Relaxed structures: P63/mmc Re(10-10) on I-42d CuGaTe2(110)

8 cells of Re(10-10) on 2 of CuGaTe2(110), with [2-42-3] along [1-11]; the film is strained by +4.7% and −0.9% in the plane and −0.8% along its normal. The learned potential PET-MAD placed the film on the substrate, for up to three pairs of terminations. DFT then relaxed up to 6 Å on each side of the interface, with the rest of the substrate held and the rest of the film rigid, and the same atoms of each slab alone.

The interface (Cu22Ga22Re80Te44), relaxed in r2SCAN+rVV10:
168
Lattice="7.338 0 0 2.4839 13.85 0 0 0 48" pbc="T T F"
Te 2.336 6.11 7.339
Te 7.247 13.035 7.339
Te 7.25 2.702 7.622
Te 4.823 9.627 7.622
Ga 6.858 0.208 8.284
Cu 2.103 3.822 8.313
Ga 4.431 7.133 8.284
Cu 7.014 10.747 8.313
Cu 1.431 6.836 9.634
Cu 6.342 13.761 9.634
Te 3.663 2.519 9.785
Ga 6.097 3.525 9.819
Te 8.574 9.444 9.785
Ga 3.67 10.45 9.819
Te 6.238 6.148 9.877
Te 3.81 13.073 9.877
Cu 7.338 0.014 11.928
Ga 2.457 3.441 11.932
Te 2.49 6.083 11.868
Cu 4.911 6.939 11.928
Ga 7.367 10.366 11.932
Te 7.401 13.008 11.868
Te 7.304 2.576 11.983
Te 4.877 9.501 11.983
Te 6.103 6.019 14.007
Te 3.676 12.944 14.007
Ga 3.669 0 14.056
Te 3.704 2.637 14.105
Cu 6.124 3.462 14.056
Ga 1.242 6.925 14.056
Te 8.615 9.562 14.105
Cu 3.697 10.387 14.056
Te 7.373 2.637 16.13
Te 4.946 9.562 16.13
Ga 0 0 16.178
Cu 2.455 3.462 16.178
Te 2.434 6.019 16.227
Ga 4.911 6.925 16.178
Cu 7.366 10.387 16.178
Te 7.345 12.944 16.227
Cu 3.669 0 18.301
Te 3.648 2.557 18.252
Ga 6.124 3.462 18.301
Te 6.16 6.099 18.35
Cu 1.242 6.925 18.301
Te 8.559 9.482 18.252
Ga 3.697 10.387 18.301
Te 3.733 13.024 18.35
Cu 0 0 20.423
Ga 2.455 3.462 20.423
Te 2.491 6.099 20.374
Cu 4.911 6.925 20.423
Ga 7.366 10.387 20.423
Te 7.402 13.024 20.374
Te 7.317 2.557 20.472
Te 4.89 9.482 20.472
Ga 3.669 0 22.546
Cu 6.124 3.462 22.546
Te 6.103 6.019 22.497
Ga 1.242 6.925 22.546
Cu 3.697 10.387 22.546
Te 3.676 12.944 22.497
Te 3.704 2.637 22.594
Te 8.615 9.562 22.594
Te 4.996 9.482 24.487
Te 7.388 2.676 24.624
Cu 7.36 10.442 24.646
Ga 0.045 0.047 24.669
Cu 2.511 3.422 24.739
Ga 4.906 6.872 24.705
Te 7.383 12.998 24.704
Te 2.403 5.998 24.75
Ga 3.554 10.261 26.496
Ga 5.886 3.458 26.647
Te 4.038 12.87 26.634
Cu 3.83 0.259 26.811
Cu 8.463 6.945 26.761
Te 8.414 9.492 26.761
Te 3.461 2.756 27.03
Te 6.037 6.09 27.001
Te 8.27 13.21 28.346
Te 4.861 9.399 28.596
Te 7.171 2.636 28.931
Te 2.168 5.864 29.008
Cu 4.613 6.918 29.092
Ga 8.583 10.63 29.209
Cu 3.465 12.602 29.174
Ga 3.099 0.287 29.252
Re 2.897 9.175 30.644
Re 6.78 0.476 30.657
Re 1.753 2.11 30.703
Re 3.765 3.977 30.711
Re 5.015 10.963 30.745
Re 7.153 12.569 30.743
Re 6.01 5.646 30.798
Re 8.079 7.409 30.774
Re 6.35 3.1 31.445
Re 5.498 8.228 31.424
Re 4.195 1.374 31.464
Re 1.231 4.782 31.466
Re 3.384 6.561 31.476
Re 7.598 9.957 31.483
Re 2.454 11.675 31.468
Re 4.468 13.417 31.498
Re 8.262 13.44 32.948
Re 0.567 1.36 32.982
Re 2.734 3.068 32.991
Re 4.841 4.806 32.977
Re 6.988 6.549 33.022
Re 1.827 8.235 32.982
Re 3.953 9.977 32.957
Re 6.11 11.718 33.073
Re 3.171 0.481 33.786
Re 5.323 2.191 33.794
Re 7.449 3.928 33.782
Re 2.238 5.659 33.778
Re 4.407 7.425 33.787
Re 6.567 9.104 33.795
Re 8.684 10.852 33.796
Re 3.482 12.612 33.811
Re 6.845 0.463 35.352
Re 1.642 2.198 35.36
Re 3.784 3.93 35.359
Re 5.941 5.641 35.366
Re 8.092 7.378 35.377
Re 2.888 9.129 35.366
Re 5.029 10.845 35.364
Re 7.179 12.592 35.375
Re 4.236 1.333 36.154
Re 6.381 3.064 36.154
Re 1.188 4.796 36.154
Re 3.333 6.527 36.154
Re 5.478 8.258 36.154
Re 7.623 9.989 36.154
Re 2.43 11.721 36.154
Re 4.575 13.452 36.154
Re 0.566 1.334 37.742
Re 2.711 3.065 37.742
Re 4.856 4.796 37.742
Re 7.001 6.527 37.742
Re 1.808 8.259 37.742
Re 3.953 9.99 37.742
Re 6.098 11.721 37.742
Re 8.243 13.452 37.742
Re 3.17 0.468 38.536
Re 5.315 2.199 38.536
Re 7.46 3.93 38.536
Re 2.267 5.662 38.536
Re 4.412 7.393 38.536
Re 6.557 9.124 38.536
Re 8.702 10.855 38.536
Re 3.509 12.587 38.536
Re 6.838 0.469 40.109
Re 1.645 2.201 40.109
Re 3.79 3.932 40.109
Re 5.934 5.663 40.109
Re 8.079 7.394 40.109
Re 2.886 9.126 40.109
Re 5.032 10.857 40.109
Re 7.176 12.588 40.109
Re 4.232 1.331 40.722
Re 6.377 3.062 40.722
Re 1.184 4.794 40.722
Re 3.329 6.525 40.722
Re 5.474 8.256 40.722
Re 7.619 9.988 40.722
Re 2.426 11.719 40.722
Re 4.571 13.45 40.722

The strained slab of P63/mmc Re(10-10) alone (Re80), relaxed in r2SCAN+rVV10:
80
Lattice="7.338 0 0 2.4839 13.85 0 0 0 23.04" pbc="T T F"
Re 6.808 0.455 6.533
Re 1.615 2.186 6.533
Re 3.76 3.918 6.533
Re 5.905 5.649 6.533
Re 8.05 7.38 6.533
Re 2.857 9.111 6.533
Re 5.002 10.842 6.533
Re 7.147 12.574 6.533
Re 4.216 1.323 7.183
Re 6.361 3.054 7.183
Re 1.168 4.785 7.183
Re 3.313 6.517 7.183
Re 5.458 8.248 7.183
Re 7.603 9.979 7.183
Re 2.41 11.71 7.183
Re 4.555 13.441 7.183
Re 0.546 1.324 8.753
Re 2.69 3.056 8.753
Re 4.835 4.787 8.753
Re 6.98 6.518 8.753
Re 1.787 8.249 8.752
Re 3.932 9.981 8.753
Re 6.077 11.712 8.753
Re 8.223 13.443 8.752
Re 3.143 0.457 9.528
Re 5.288 2.188 9.528
Re 7.433 3.92 9.528
Re 2.24 5.651 9.528
Re 4.385 7.382 9.528
Re 6.53 9.113 9.528
Re 8.675 10.845 9.528
Re 3.482 12.576 9.528
Re 6.809 0.459 11.127
Re 1.616 2.19 11.127
Re 3.761 3.921 11.127
Re 5.906 5.652 11.127
Re 8.051 7.384 11.127
Re 2.858 9.115 11.127
Re 5.003 10.846 11.127
Re 7.148 12.578 11.127
Re 4.215 1.323 11.907
Re 6.36 3.054 11.907
Re 1.167 4.785 11.907
Re 3.312 6.516 11.907
Re 5.457 8.248 11.907
Re 7.602 9.979 11.907
Re 2.409 11.71 11.907
Re 4.554 13.441 11.907
Re 0.545 1.323 13.495
Re 2.69 3.054 13.495
Re 4.835 4.786 13.495
Re 6.98 6.517 13.495
Re 1.787 8.248 13.495
Re 3.932 9.979 13.495
Re 6.077 11.711 13.495
Re 8.222 13.442 13.495
Re 3.148 0.458 14.289
Re 5.293 2.189 14.289
Re 7.438 3.92 14.289
Re 2.245 5.651 14.289
Re 4.39 7.383 14.289
Re 6.535 9.114 14.289
Re 8.68 10.845 14.289
Re 3.487 12.576 14.289
Re 6.816 0.459 15.862
Re 1.623 2.19 15.862
Re 3.768 3.921 15.862
Re 5.913 5.653 15.862
Re 8.058 7.384 15.862
Re 2.865 9.115 15.862
Re 5.01 10.847 15.862
Re 7.155 12.578 15.862
Re 4.211 1.321 16.475
Re 6.356 3.052 16.475
Re 1.163 4.783 16.475
Re 3.308 6.515 16.475
Re 5.453 8.246 16.475
Re 7.598 9.977 16.475
Re 2.405 11.708 16.475
Re 4.55 13.44 16.475
